Relaxed point defects in Ba6Ge2O (P21/c)

Each is one defect in a periodic cell, named by the atoms that it adds and removes. Nearby atoms may have rearranged, and its site needn't be the most stable one. Unless it was free, the lattice is the bulk crystal's, which may come from another functional.

One interstitial H atom (Ba36Ge12HO6, charge +1), relaxed in HSE06:
55
Lattice="7.6109 8.1346 0.0055 7.6321 0 11.0248 7.5897 -8.1346 -11.0137" pbc="T T T"
Ge 7.48 -4.663 -8.28
Ge 11.63 -0.658 -8.282
Ba 15.994 0.216 -8.34
Ba 10.72 -3.888 -8.135
Ba 12.799 1.618 -6.151
Ba 6.033 -2.623 -6.11
Ba 13.632 -2.602 -6.088
O 3.803 -4.065 -5.504
O 11.405 -4.081 -5.529
Ba 9.189 -5.541 -4.917
Ba 9.986 -1.638 -4.877
Ba 17.603 -1.612 -4.842
Ba 12.219 -4.328 -2.871
Ba 12.253 3.796 -2.875
Ge 11.223 0.599 -2.768
Ge 7.838 -3.473 -2.737
Ge 18.843 0.566 -2.694
Ge 15.464 -3.523 -2.648
Ba 14.417 -0.259 -2.612
Ba 6.806 -0.242 -2.638
Ba 9.848 -1.451 -0.588
Ba 16.634 2.434 -0.598
Ba 9.039 2.453 -0.623
Ba 9.871 6.675 -0.568
Ba 16.666 -5.757 -0.502
Ba 17.418 -1.491 -0.506
O 0.013 0.008 0.003
O 7.601 0.024 0.008
O 15.255 -0.016 0.015
H 3.818 4.071 0.007
Ba 5.439 1.499 0.53
Ba 6.19 5.761 0.528
Ba 12.984 -6.666 0.592
Ba 6.22 -2.43 0.621
Ba 13.816 -2.447 0.645
Ba 13.006 1.459 0.612
Ba 8.436 0.265 2.635
Ge 4.011 -0.561 2.713
Ba 16.047 0.248 2.661
Ge 7.391 3.529 2.675
Ge 11.629 -0.594 2.788
Ge 15.011 3.478 2.763
Ba 10.598 -3.79 2.897
Ba 10.634 4.336 2.893
Ba 5.247 1.616 4.868
Ba 12.865 1.642 4.899
Ba 13.662 5.548 4.939
O 11.447 4.09 5.553
Ba 9.22 2.609 6.112
Ba 16.817 2.629 6.133
Ba 10.051 -1.612 6.176
Ba 12.135 3.894 8.158
Ge 11.223 0.664 8.301
Ge 15.374 4.671 8.305
Ba 6.861 -0.208 8.364

One interstitial H atom (Ba36Ge12HO6, atomic moments summing to 0.3 μB), relaxed in HSE06:
55
Lattice="7.6109 8.1346 0.0055 7.6321 0 11.0248 7.5897 -8.1346 -11.0137" pbc="T T T"
Ge 7.484 -4.676 -8.268
Ge 11.643 -0.658 -8.274
Ba 15.989 0.215 -8.342
Ba 10.726 -3.882 -8.139
Ba 6.033 -2.622 -6.105
Ba 13.632 -2.612 -6.082
Ba 12.799 1.615 -6.139
O 3.803 -4.064 -5.504
O 11.406 -4.085 -5.526
Ba 9.189 -5.545 -4.928
Ba 9.988 -1.645 -4.888
Ba 17.598 -1.617 -4.862
Ba 12.219 -4.345 -2.862
Ba 12.253 3.794 -2.868
Ge 11.222 0.595 -2.782
Ge 7.84 -3.473 -2.743
Ge 18.839 0.549 -2.705
Ge 15.465 -3.523 -2.641
Ba 14.411 -0.271 -2.605
Ba 6.804 -0.246 -2.633
Ba 9.853 -1.462 -0.596
Ba 9.028 2.443 -0.63
Ba 16.628 2.423 -0.604
Ba 9.873 6.673 -0.57
Ba 16.66 -5.769 -0.504
Ba 17.417 -1.492 -0.504
O 0.012 0.009 0.003
O 7.606 0.019 0.007
O 15.249 -0.012 0.016
H 3.818 4.071 0.006
Ba 5.438 1.498 0.528
Ba 6.196 5.774 0.53
Ba 12.981 -6.663 0.595
Ba 6.225 -2.419 0.626
Ba 13.001 1.47 0.619
Ba 13.827 -2.437 0.654
Ba 8.441 0.276 2.629
Ge 4.016 -0.542 2.728
Ba 16.051 0.252 2.655
Ge 7.388 3.526 2.667
Ge 11.63 -0.589 2.8
Ge 15.01 3.479 2.766
Ba 10.597 -3.787 2.89
Ba 10.632 4.353 2.883
Ba 5.254 1.621 4.889
Ba 12.863 1.649 4.908
Ba 13.661 5.551 4.95
O 11.446 4.094 5.549
Ba 9.221 2.618 6.106
Ba 16.817 2.63 6.128
Ba 10.05 -1.609 6.163
Ba 12.131 3.886 8.162
Ge 11.211 0.663 8.294
Ge 15.371 4.685 8.296
Ba 6.866 -0.206 8.366

One interstitial H atom (Ba36Ge12HO6, charge -1), loosely relaxed in HSE06:
55
Lattice="7.6109 8.1346 0.0055 7.6321 0 11.0248 7.5897 -8.1346 -11.0137" pbc="T T T"
H 10.317 -6.113 -9.613
Ba 8.617 -7.732 -8.477
Ge 7.27 -4.58 -8.266
Ge 11.561 -0.594 -8.262
Ba 10.534 -3.914 -8.206
Ba 12.852 1.64 -6.169
Ba 5.969 -2.57 -6.054
Ba 13.594 -2.568 -6.117
O 11.37 -4.029 -5.502
O 11.387 4.074 -5.483
Ba 9.183 -5.499 -4.9
Ba 9.97 -1.625 -4.907
Ba 17.641 -1.606 -4.883
Ba 9.205 2.574 -4.905
Ba 12.172 -4.252 -2.868
Ge 15.371 -3.398 -2.805
Ba 12.157 3.816 -2.841
Ge 7.775 -3.48 -2.73
Ge 11.193 0.587 -2.736
Ge 18.811 0.66 -2.748
Ba 6.771 -0.252 -2.567
Ba 14.419 -0.193 -2.642
Ba 16.629 -5.636 -0.673
Ba 9.805 -1.462 -0.561
Ba 17.456 -1.415 -0.602
Ba 8.929 2.426 -0.55
Ba 16.609 2.459 -0.579
Ba 9.809 6.675 -0.59
O 7.576 -0.039 0.027
O 15.204 0.024 -0.005
Ba 13.006 -6.65 0.606
Ba 13.79 -2.408 0.595
Ba 12.967 1.463 0.584
Ba 6.168 -2.414 0.681
Ba 5.16 1.47 0.685
Ba 6.213 5.74 0.682
Ba 8.32 0.226 2.647
Ba 16 0.221 2.633
Ge 15.038 3.443 2.746
Ge 11.561 -0.581 2.762
Ge 7.374 3.463 2.765
Ba 10.642 -3.821 2.891
Ge 4.169 -0.749 2.94
Ba 10.629 4.274 2.9
Ba 5.259 1.632 4.947
Ba 12.824 1.607 4.896
Ba 13.686 5.447 4.981
O 11.441 3.989 5.537
Ba 9.2 2.616 6.103
Ba 9.978 -1.621 6.159
Ba 12.282 3.795 8.16
Ge 11.213 0.599 8.265
Ge 15.495 4.662 8.303
Ba 6.794 -0.262 8.414
O 7.652 0.021 10.997
